Relaxed structures: R-3m B13C2(0001) on Pnnm FeSe2(001)

2 cells of B13C2(0001) on 2 of FeSe2(001), with [11-20] along [010]; the film is strained by +1.8% and −2.4% in the plane and +0.3% along its normal. The learned potential PET-MAD placed the film on the substrate, for up to three pairs of terminations. DFT then relaxed up to 6 Å on each side of the interface, with the rest of the substrate held and the rest of the film rigid, and the same atoms of each slab alone.

The interface (78 B, 12 C, 26 Fe and 52 Se atoms), relaxed in r2SCAN+rVV10:
168
Lattice="0 5.745 0 -9.5407 0 0 0 0 48" pbc="T T F"
Se -8.583 2.055 6.919
Se -3.813 2.055 6.919
Se -5.728 3.684 6.912
Se -0.958 3.684 6.912
Fe -4.77 5.743 7.208
Fe 0 5.743 7.208
Fe -7.154 2.871 8.701
Fe -2.384 2.871 8.701
Se -6.162 0.778 8.769
Se -1.391 0.778 8.769
Se -8.148 4.964 8.766
Se -3.377 4.964 8.766
Se -8.523 2.126 10.498
Se -3.752 2.126 10.498
Se -5.79 3.62 10.499
Se -1.019 3.62 10.499
Fe -9.537 5.744 10.514
Fe -4.767 5.744 10.514
Se -6.137 0.75 12.291
Se -1.367 0.75 12.291
Fe -7.156 2.873 12.291
Fe -2.385 2.873 12.291
Se -8.174 4.995 12.291
Se -3.403 4.995 12.291
Fe -4.77 0 14.077
Fe 0 0 14.077
Se -8.523 2.122 14.077
Se -3.752 2.122 14.077
Se -5.788 3.623 14.077
Se -1.018 3.623 14.077
Se -6.137 0.75 15.863
Se -1.367 0.75 15.863
Fe -7.156 2.873 15.863
Fe -2.385 2.873 15.863
Se -8.174 4.995 15.863
Se -3.403 4.995 15.863
Fe -4.77 0 17.649
Fe 0 0 17.649
Se -8.523 2.122 17.649
Se -3.752 2.122 17.649
Se -5.788 3.623 17.649
Se -1.018 3.623 17.649
Se -6.137 0.75 19.435
Se -1.367 0.75 19.435
Fe -7.156 2.873 19.435
Fe -2.385 2.873 19.435
Se -8.174 4.995 19.435
Se -3.403 4.995 19.435
Fe -4.77 0 21.221
Fe 0 0 21.221
Se -8.523 2.122 21.221
Se -3.752 2.122 21.221
Se -5.788 3.623 21.221
Se -1.018 3.623 21.221
Se -6.137 0.75 23.006
Se -1.367 0.75 23.006
Fe -7.156 2.873 23.006
Fe -2.385 2.873 23.006
Se -8.174 4.995 23.006
Se -3.403 4.995 23.006
Fe -4.764 0.006 24.795
Se -8.517 2.123 24.789
Se -3.754 2.122 24.803
Se -5.791 3.637 24.781
Se -1.028 3.623 24.783
Fe -9.538 5.744 24.794
Fe -7.147 2.896 26.548
Se -1.371 0.715 26.573
Se -6.105 0.796 26.572
Fe -2.389 2.854 26.595
Se -8.148 5.016 26.578
Se -3.4 5.02 26.585
Se -8.595 1.988 28.231
Se -0.917 3.597 28.157
Se -5.68 3.82 28.234
Fe -4.772 0.151 28.416
Se -3.777 2.151 28.414
Fe -0.06 5.688 28.367
B -1.504 0.369 29.806
B -1.558 4.355 29.85
B -3.062 5.29 29.774
B -6.157 1.306 29.855
B -7.695 2.223 29.936
B -6.245 3.092 29.938
C -3.551 2.369 30.457
C -8.316 5.157 30.54
B -2.806 0.991 30.808
B -7.585 3.771 30.826
B -2.858 3.752 30.815
B -0.298 5.238 30.754
B -7.556 0.757 30.876
B -5.067 2.287 30.905
B -1.166 0.969 31.429
B -1.172 3.744 31.42
B -3.658 5.224 31.442
B -5.912 0.806 31.519
B -8.4 2.29 31.498
B -5.921 3.755 31.503
C -0.428 2.357 31.749
C -5.191 5.155 31.782
B -2.502 0.425 32.502
B -7.273 3.229 32.543
B -2.494 4.301 32.486
B -0.941 5.231 32.499
B -7.267 1.38 32.561
B -5.693 2.305 32.556
B -0.407 2.346 33.203
B -5.158 5.169 33.219
B -7.808 0.359 33.844
B -3.037 1.425 33.827
B -4.585 2.327 33.848
B -3.034 3.248 33.826
B -7.811 4.277 33.84
B -9.365 5.204 33.835
C -0.335 2.329 34.633
C -5.105 5.201 34.633
B -9.14 0.924 34.909
B -4.377 0.86 34.908
B -1.903 2.334 34.916
B -9.148 3.733 34.908
B -4.37 3.797 34.909
B -6.674 5.207 34.916
B -7.494 0.926 35.516
B -2.732 0.861 35.518
B -5.198 2.325 35.512
B -7.502 3.734 35.518
B -2.723 3.798 35.516
B -0.427 5.198 35.512
C -6.766 2.329 35.795
C -1.995 5.201 35.795
B -8.846 0.368 36.585
B -4.063 1.425 36.588
B -2.528 2.322 36.58
B -4.076 3.24 36.585
B -8.833 4.297 36.588
B -7.299 5.195 36.58
B -6.813 2.339 37.216
B -2.042 5.212 37.216
B -1.377 2.331 37.843
B -6.148 5.203 37.843
B -4.629 0.4 37.934
B -9.4 1.389 37.933
B -9.399 3.272 37.934
B -4.629 4.261 37.933
C -6.786 2.33 38.659
C -2.016 5.203 38.659
B -1.228 0.819 38.91
B -5.999 0.966 38.907
B -5.999 3.692 38.91
B -1.229 3.839 38.907
B -8.317 2.33 39.049
B -3.546 5.202 39.049
B -2.121 2.33 39.329
B -6.891 5.202 39.329
B -9.175 0.798 39.696
B -4.403 0.987 39.694
B -4.405 3.671 39.696
B -9.173 3.86 39.694
C -3.59 2.329 40.046
C -8.36 5.202 40.046
B -9.176 2.33 40.505
B -4.406 5.202 40.505
B -5.828 0.321 40.577
B -1.061 1.465 40.573
B -1.058 3.194 40.577
B -5.831 4.338 40.573
B -2.423 2.336 41.04
B -7.193 5.208 41.04

The strained slab of R-3m B13C2(0001) alone (78 B and 12 C atoms), relaxed in r2SCAN+rVV10:
90
Lattice="0 5.745 0 -9.5407 0 0 0 0 25.6" pbc="T T F"
B -1.506 0.094 7.233
B -6.277 1.355 7.232
B -7.671 2.161 7.236
B -6.277 2.966 7.233
B -1.506 4.228 7.232
B -2.901 5.033 7.236
C -3.53 2.161 8.012
C -8.3 5.033 8.012
B -7.583 0.662 8.139
B -2.812 0.787 8.14
B -5.052 2.16 8.143
B -2.812 3.534 8.139
B -7.582 3.66 8.14
B -0.281 5.033 8.143
B -5.904 0.666 8.773
B -1.134 0.783 8.774
B -8.427 2.16 8.787
B -1.133 3.538 8.773
B -5.904 3.655 8.774
B -3.657 5.033 8.787
C -0.422 2.16 9.098
C -5.192 5.033 9.098
B -2.494 0.222 9.837
B -7.265 1.225 9.836
B -5.683 2.16 9.833
B -7.265 3.095 9.837
B -2.494 4.098 9.836
B -0.912 5.033 9.833
B -0.408 2.161 10.548
B -5.178 5.033 10.548
B -7.794 0.205 11.161
B -3.026 1.242 11.16
B -4.582 2.159 11.167
B -3.024 3.078 11.161
B -7.796 4.115 11.16
B -9.352 5.032 11.167
C -0.326 2.159 11.96
C -5.096 5.032 11.96
B -4.368 0.691 12.236
B -9.131 0.754 12.236
B -1.895 2.165 12.243
B -9.139 3.563 12.236
B -4.361 3.627 12.236
B -6.665 5.037 12.243
B -2.723 0.692 12.845
B -7.485 0.756 12.843
B -5.189 2.156 12.839
B -7.493 3.564 12.845
B -2.715 3.629 12.843
B -0.419 5.028 12.839
C -6.757 2.159 13.123
C -1.986 5.032 13.123
B -8.837 0.198 13.912
B -4.054 1.255 13.915
B -2.52 2.153 13.907
B -4.067 3.071 13.912
B -8.825 4.128 13.915
B -7.29 5.025 13.907
B -6.804 2.17 14.543
B -2.034 5.042 14.543
B -1.369 2.161 15.17
B -6.139 5.034 15.17
B -4.62 0.23 15.261
B -9.391 1.219 15.26
B -9.39 3.103 15.261
B -4.621 4.092 15.26
C -6.777 2.161 15.986
C -2.007 5.033 15.986
B -1.22 0.65 16.237
B -5.99 0.797 16.234
B -5.99 3.522 16.237
B -1.22 3.669 16.234
B -8.308 2.16 16.377
B -3.538 5.032 16.377
B -2.112 2.16 16.656
B -6.882 5.033 16.656
B -9.166 0.629 17.023
B -4.394 0.817 17.021
B -4.396 3.501 17.023
B -9.165 3.69 17.021
C -3.581 2.159 17.373
C -8.351 5.032 17.373
B -9.167 2.16 17.832
B -4.397 5.032 17.832
B -5.819 0.152 17.904
B -1.052 1.295 17.901
B -1.049 3.024 17.904
B -5.823 4.168 17.901
B -2.414 2.166 18.368
B -7.184 5.039 18.368

The interface (78 B, 12 C, 26 Fe and 52 Se atoms), relaxed in r2SCAN+rVV10:
168
Lattice="0 5.745 0 -9.5407 0 0 0 0 48" pbc="T T F"
Se -5.728 3.684 7.048
Se -0.958 3.684 7.048
Se -8.583 2.055 7.054
Se -3.813 2.055 7.054
Fe -4.77 5.743 7.343
Fe 0 5.743 7.343
Fe -7.154 2.871 8.836
Fe -2.384 2.871 8.836
Se -6.162 0.778 8.904
Se -1.391 0.778 8.904
Se -8.148 4.964 8.901
Se -3.377 4.964 8.901
Se -8.523 2.126 10.634
Se -3.752 2.126 10.634
Se -5.79 3.62 10.634
Se -1.019 3.62 10.634
Fe -9.537 5.744 10.65
Fe -4.767 5.744 10.65
Se -6.137 0.75 12.427
Se -1.367 0.75 12.427
Fe -7.156 2.873 12.427
Fe -2.385 2.873 12.427
Se -8.174 4.995 12.427
Se -3.403 4.995 12.427
Fe -4.77 0 14.213
Fe 0 0 14.213
Se -8.523 2.122 14.213
Se -3.752 2.122 14.213
Se -5.788 3.623 14.213
Se -1.018 3.623 14.213
Se -6.137 0.75 15.998
Se -1.367 0.75 15.998
Fe -7.156 2.873 15.998
Fe -2.385 2.873 15.998
Se -8.174 4.995 15.998
Se -3.403 4.995 15.998
Fe -4.77 0 17.784
Fe 0 0 17.784
Se -8.523 2.122 17.784
Se -3.752 2.122 17.784
Se -5.788 3.623 17.784
Se -1.018 3.623 17.784
Se -6.137 0.75 19.57
Se -1.367 0.75 19.57
Fe -7.156 2.873 19.57
Fe -2.385 2.873 19.57
Se -8.174 4.995 19.57
Se -3.403 4.995 19.57
Fe -4.77 0 21.356
Fe 0 0 21.356
Se -8.523 2.122 21.356
Se -3.752 2.122 21.356
Se -5.788 3.623 21.356
Se -1.018 3.623 21.356
Se -6.137 0.75 23.142
Se -1.367 0.75 23.142
Fe -7.156 2.873 23.142
Fe -2.385 2.873 23.142
Se -8.174 4.995 23.142
Se -3.403 4.995 23.142
Se -3.768 2.12 24.903
Se -1.011 3.626 24.91
Fe -9.539 5.739 24.894
Fe -4.781 5.739 24.932
Se -8.502 2.11 24.954
Se -5.798 3.621 24.954
Se -1.434 0.751 26.605
Fe -2.393 2.858 26.683
Se -8.155 4.976 26.68
Se -3.416 4.979 26.694
Se -6.128 0.725 26.758
Fe -7.141 2.856 26.797
Fe -0.077 0.002 28.287
Se -3.76 2.059 28.315
Se -0.942 3.65 28.414
Se -8.562 1.964 28.51
Fe -4.705 0.004 28.559
Se -5.688 3.683 28.617
B -8.721 5.184 29.731
B -4.046 0.855 30.12
B -1.28 5.724 30.246
B -5.997 0.979 30.294
B -7.584 1.906 30.305
B -1.526 4.003 30.317
B -3.026 4.997 30.276
B -6.133 2.795 30.366
C -8.2 4.749 31.003
C -3.468 1.948 31.122
B -7.458 0.425 31.312
B -7.476 3.383 31.33
B -2.795 3.371 31.302
B -2.661 0.597 31.354
B -5.012 1.943 31.411
B -0.258 4.794 31.367
B -8.302 1.916 31.931
B -1.109 3.339 31.918
B -5.861 0.446 32.005
B -1.032 0.539 31.953
B -5.85 3.412 31.989
B -3.558 4.816 31.997
C -0.329 1.955 32.237
C -5.113 4.805 32.279
B -7.208 0.998 33.029
B -7.191 2.85 33.027
B -2.429 3.872 33.015
B -0.862 4.805 33.018
B -5.642 1.922 33.078
B -2.414 5.736 33.063
B -0.31 1.946 33.702
B -5.09 4.803 33.722
B -2.961 1.015 34.341
B -2.966 2.849 34.335
B -7.732 3.883 34.331
B -9.29 4.802 34.339
B -7.735 5.715 34.333
B -4.516 1.925 34.352
C -0.267 1.926 35.134
C -5.037 4.799 35.134
B -9.072 0.522 35.41
B -4.309 0.458 35.409
B -1.835 1.932 35.416
B -9.079 3.33 35.409
B -4.301 3.394 35.41
B -6.605 4.805 35.416
B -7.425 0.524 36.017
B -2.663 0.459 36.018
B -5.13 1.923 36.012
B -7.434 3.331 36.018
B -2.655 3.396 36.017
B -0.359 4.795 36.012
C -6.697 1.926 36.296
C -1.927 4.799 36.296
B -4.003 1.006 37.1
B -2.443 1.929 37.095
B -4.001 2.849 37.1
B -8.773 3.878 37.1
B -7.213 4.801 37.095
B -8.772 5.721 37.1
B -6.615 1.941 37.709
B -1.845 4.814 37.709
B -9.299 1.005 38.418
B -1.331 1.929 38.426
B -9.299 2.851 38.418
B -4.529 3.877 38.418
B -6.101 4.802 38.426
B -4.529 5.724 38.418
C -6.596 1.932 39.152
C -1.826 4.804 39.152
B -1.112 0.435 39.485
B -5.882 0.552 39.477
B -8.135 1.928 39.469
B -5.882 3.307 39.485
B -1.111 3.424 39.477
B -3.365 4.801 39.469
B -8.974 0.421 40.111
B -4.203 0.564 40.111
B -1.973 1.928 40.106
B -4.204 3.294 40.111
B -8.974 3.437 40.111
B -6.743 4.8 40.106
C -3.489 1.931 40.223
C -8.259 4.803 40.223
B -0.742 1.116 41.023
B -8.873 1.931 41.015
B -0.743 2.744 41.016
B -5.513 3.988 41.023
B -4.103 4.803 41.015
B -5.514 5.617 41.016

The strained slab of R-3m B13C2(0001) alone (78 B and 12 C atoms), relaxed in r2SCAN+rVV10:
90
Lattice="0 5.745 0 -9.5407 0 0 0 0 25.6" pbc="T T F"
B -4.648 1.849 7.218
B -9.419 4.721 7.218
B -6.049 0.983 7.689
B -6.049 2.717 7.689
B -1.279 3.854 7.689
B -1.278 5.589 7.689
B -7.468 1.85 7.78
B -2.697 4.722 7.779
C -3.479 1.849 8.199
C -8.25 4.722 8.199
B -7.471 0.322 8.577
B -2.7 0.504 8.578
B -2.701 3.194 8.577
B -7.471 3.377 8.578
B -4.973 1.85 8.9
B -0.203 4.722 8.9
B -8.316 1.849 9.241
B -3.546 4.722 9.241
B -5.853 0.34 9.347
B -1.083 0.486 9.347
B -1.083 3.212 9.347
B -5.854 3.359 9.347
C -0.308 1.849 9.615
C -5.078 4.722 9.615
B -7.209 0.917 10.346
B -7.209 2.782 10.347
B -2.439 3.789 10.346
B -2.439 5.655 10.347
B -5.678 1.85 10.426
B -0.907 4.722 10.426
B -0.275 1.848 11.062
B -5.046 4.721 11.062
B -2.984 0.944 11.678
B -4.534 1.849 11.704
B -2.983 2.754 11.676
B -7.755 3.817 11.678
B -9.304 4.721 11.704
B -7.754 5.627 11.676
C -0.278 1.848 12.48
C -5.049 4.721 12.48
B -9.084 0.444 12.756
B -4.321 0.38 12.756
B -1.847 1.854 12.763
B -9.091 3.252 12.756
B -4.313 3.316 12.756
B -6.617 4.726 12.763
B -7.437 0.445 13.363
B -2.675 0.381 13.365
B -5.141 1.845 13.359
B -7.446 3.253 13.365
B -2.667 3.318 13.363
B -0.371 4.717 13.359
C -6.709 1.848 13.642
C -1.939 4.721 13.642
B -4.014 0.927 14.447
B -2.454 1.851 14.442
B -4.013 2.77 14.447
B -8.785 3.8 14.447
B -7.225 4.723 14.442
B -8.784 5.643 14.447
B -6.627 1.863 15.056
B -1.856 4.735 15.056
B -9.311 0.926 15.765
B -1.343 1.851 15.773
B -9.311 2.773 15.765
B -4.54 3.799 15.765
B -6.113 4.724 15.773
B -4.54 5.646 15.765
C -6.608 1.853 16.499
C -1.837 4.726 16.499
B -1.124 0.357 16.831
B -5.893 0.474 16.824
B -8.147 1.85 16.816
B -5.894 3.229 16.831
B -1.123 3.346 16.824
B -3.377 4.722 16.816
B -8.986 0.343 17.458
B -4.215 0.486 17.458
B -1.984 1.85 17.453
B -4.216 3.216 17.458
B -8.986 3.359 17.458
B -6.755 4.722 17.453
C -3.501 1.852 17.57
C -8.271 4.725 17.57
B -0.754 1.037 18.369
B -8.885 1.853 18.362
B -0.755 2.666 18.363
B -5.524 3.91 18.369
B -4.114 4.725 18.362
B -5.526 5.539 18.363

The interface (78 B, 12 C, 26 Fe and 52 Se atoms), relaxed in r2SCAN+rVV10:
168
Lattice="0 5.745 0 -9.5407 0 0 0 0 48" pbc="T T F"
Se -8.583 2.055 7.009
Se -3.813 2.055 7.009
Se -5.728 3.684 7.003
Se -0.958 3.684 7.003
Fe -4.77 5.743 7.298
Fe 0 5.743 7.298
Fe -7.154 2.871 8.791
Fe -2.384 2.871 8.791
Se -6.162 0.778 8.859
Se -1.391 0.778 8.859
Se -8.148 4.964 8.856
Se -3.377 4.964 8.856
Se -8.523 2.126 10.589
Se -3.752 2.126 10.589
Se -5.79 3.62 10.589
Se -1.019 3.62 10.589
Fe -9.537 5.744 10.605
Fe -4.767 5.744 10.605
Se -6.137 0.75 12.382
Se -1.367 0.75 12.382
Fe -7.156 2.873 12.382
Fe -2.385 2.873 12.382
Se -8.174 4.995 12.382
Se -3.403 4.995 12.382
Fe -4.77 0 14.168
Fe 0 0 14.168
Se -8.523 2.122 14.168
Se -3.752 2.122 14.168
Se -5.788 3.623 14.168
Se -1.018 3.623 14.168
Se -6.137 0.75 15.953
Se -1.367 0.75 15.953
Fe -7.156 2.873 15.953
Fe -2.385 2.873 15.953
Se -8.174 4.995 15.953
Se -3.403 4.995 15.953
Fe -4.77 0 17.739
Fe 0 0 17.739
Se -8.523 2.122 17.739
Se -3.752 2.122 17.739
Se -5.788 3.623 17.739
Se -1.018 3.623 17.739
Se -6.137 0.75 19.525
Se -1.367 0.75 19.525
Fe -7.156 2.873 19.525
Fe -2.385 2.873 19.525
Se -8.174 4.995 19.525
Se -3.403 4.995 19.525
Fe -4.77 0 21.311
Fe 0 0 21.311
Se -8.523 2.122 21.311
Se -3.752 2.122 21.311
Se -5.788 3.623 21.311
Se -1.018 3.623 21.311
Se -6.137 0.75 23.097
Se -1.367 0.75 23.097
Fe -7.156 2.873 23.097
Fe -2.385 2.873 23.097
Se -8.174 4.995 23.097
Se -3.403 4.995 23.097
Se -3.764 2.119 24.849
Fe -4.775 0.003 24.877
Fe -0.006 0.002 24.907
Se -8.513 2.116 24.904
Se -5.795 3.625 24.887
Se -1.018 3.626 24.864
Se -1.415 0.744 26.632
Fe -2.392 2.861 26.595
Se -8.103 4.977 26.646
Se -6.123 0.763 26.668
Fe -7.144 2.862 26.694
Se -3.431 4.996 26.662
Se -0.96 3.624 28.247
Se -3.788 2.13 28.309
Fe -0.013 5.692 28.282
Se -5.725 3.671 28.447
Fe -4.823 0.108 28.474
Se -8.558 2.005 28.484
B -6.26 0.922 29.971
B -1.71 5.521 29.993
B -4.609 1.37 30.087
B -1.656 3.868 30.107
B -6.143 2.598 30.156
B -0.122 5.136 30.204
B -7.806 2.018 30.452
B -3.454 5.597 30.558
B -1.946 0.932 31.248
B -1.976 2.699 31.209
B -6.76 3.799 31.228
B -8.301 4.754 31.209
B -6.741 5.586 31.185
B -3.496 1.792 31.317
C -8.675 1.852 31.771
C -3.97 4.756 31.825
B -0.707 1.856 32.151
B -3.283 3.352 32.242
B -5.517 4.727 32.184
B -8.038 0.454 32.272
B -8.065 3.254 32.299
B -3.271 0.357 32.397
B -1.613 3.299 32.848
B -6.384 0.427 32.854
B -1.583 0.397 32.896
B -4.095 1.867 32.937
B -6.393 3.27 32.882
B -8.879 4.726 32.904
C -5.678 1.845 33.165
C -0.899 4.713 33.167
B -1.359 1.865 33.9
B -2.939 2.78 33.944
B -6.152 4.724 33.902
B -7.724 5.634 33.944
B -2.914 0.974 34.003
B -7.721 3.824 33.965
B -5.608 1.859 34.603
B -0.837 4.731 34.603
B -8.254 0.943 35.244
B -8.272 2.764 35.245
B -3.483 3.816 35.244
B -3.501 5.636 35.245
B -0.265 1.872 35.259
B -5.036 4.745 35.259
C -5.567 1.86 36.041
C -0.797 4.733 36.041
B -0.069 0.392 36.316
B -4.832 0.456 36.316
B -7.136 1.866 36.323
B -4.839 3.264 36.316
B -0.061 3.328 36.316
B -2.365 4.738 36.323
B -7.964 0.393 36.925
B -3.185 0.457 36.923
B -0.89 1.857 36.919
B -7.956 3.33 36.923
B -3.194 3.265 36.925
B -5.66 4.729 36.919
C -2.459 1.862 37.299
C -7.229 4.734 37.299
B -9.292 0.97 37.971
B -7.768 1.863 37.962
B -9.288 2.752 37.97
B -4.522 3.842 37.971
B -2.997 4.736 37.962
B -4.518 5.624 37.97
B -2.509 1.868 38.765
B -7.279 4.741 38.765
B -5.07 0.967 39.202
B -6.583 1.855 39.211
B -5.066 2.741 39.2
B -0.299 3.839 39.202
B -1.813 4.727 39.211
B -0.296 5.614 39.2
C -2.359 1.85 40.233
C -7.13 4.722 40.233
B -6.39 0.398 40.258
B -1.617 0.437 40.261
B -3.943 1.851 40.266
B -6.387 3.309 40.261
B -1.619 3.27 40.258
B -8.714 4.723 40.266
B -4.707 0.289 40.719
B -9.471 0.54 40.725
B -9.477 3.161 40.719
B -4.7 3.413 40.725
B -7.293 1.851 40.754
B -2.523 4.723 40.754
C -8.775 1.853 41.052
C -4.004 4.726 41.052

The strained slab of R-3m B13C2(0001) alone (78 B and 12 C atoms), relaxed in r2SCAN+rVV10:
90
Lattice="0 5.745 0 -9.5407 0 0 0 0 24" pbc="T T F"
B -6.17 1.084 6.445
B -1.4 5.52 6.443
B -6.233 2.619 6.636
B -1.466 3.986 6.64
B -4.747 1.767 6.773
B -9.518 4.842 6.779
B -7.553 1.558 7.179
B -2.784 5.058 7.182
B -1.766 0.953 7.613
B -3.345 1.883 7.635
B -1.759 2.69 7.59
B -6.529 3.912 7.591
B -8.115 4.72 7.637
B -6.537 5.65 7.611
C -8.534 1.867 8.263
C -3.765 4.737 8.264
B -0.548 1.842 8.612
B -5.319 4.762 8.613
B -3.073 0.394 8.749
B -7.843 0.465 8.747
B -7.841 3.273 8.709
B -3.071 3.331 8.706
B -6.173 0.438 9.32
B -1.403 0.422 9.323
B -3.899 1.87 9.331
B -6.175 3.312 9.283
B -1.405 3.292 9.279
B -8.668 4.734 9.333
C -5.471 1.876 9.576
C -0.701 4.728 9.576
B -1.166 1.867 10.349
B -5.936 4.74 10.349
B -2.728 0.958 10.401
B -2.737 2.775 10.38
B -7.508 3.828 10.382
B -7.496 5.645 10.4
B -5.408 1.868 11.023
B -0.638 4.741 11.023
B -8.054 0.953 11.664
B -0.066 1.882 11.679
B -8.072 2.773 11.665
B -3.284 3.825 11.664
B -4.836 4.754 11.679
B -3.302 5.646 11.665
C -5.368 1.87 12.461
C -0.597 4.742 12.461
B -9.41 0.401 12.736
B -4.632 0.465 12.737
B -6.936 1.875 12.743
B -9.402 3.338 12.737
B -4.64 3.274 12.736
B -2.166 4.748 12.743
B -7.765 0.402 13.345
B -2.986 0.467 13.344
B -0.69 1.866 13.339
B -7.756 3.339 13.344
B -2.994 3.275 13.345
B -5.46 4.739 13.339
C -2.259 1.871 13.72
C -7.03 4.744 13.72
B -9.092 0.979 14.391
B -7.568 1.873 14.382
B -9.089 2.761 14.39
B -4.322 3.852 14.391
B -2.798 4.745 14.382
B -4.318 5.634 14.39
B -2.309 1.878 15.186
B -7.08 4.75 15.186
B -4.87 0.976 15.622
B -6.384 1.864 15.631
B -4.866 2.751 15.62
B -0.1 3.849 15.622
B -1.613 4.737 15.631
B -0.096 5.623 15.62
B -6.19 0.407 16.679
B -1.417 0.447 16.681
B -3.744 1.861 16.686
C -2.16 1.859 16.653
B -6.187 3.319 16.681
B -1.42 3.28 16.679
B -8.514 4.733 16.686
C -6.93 4.731 16.653
B -4.507 0.298 17.14
B -9.271 0.55 17.146
B -9.277 3.171 17.14
B -4.501 3.422 17.146
B -7.094 1.86 17.174
B -2.323 4.733 17.174
C -8.575 1.863 17.472
C -3.805 4.735 17.472
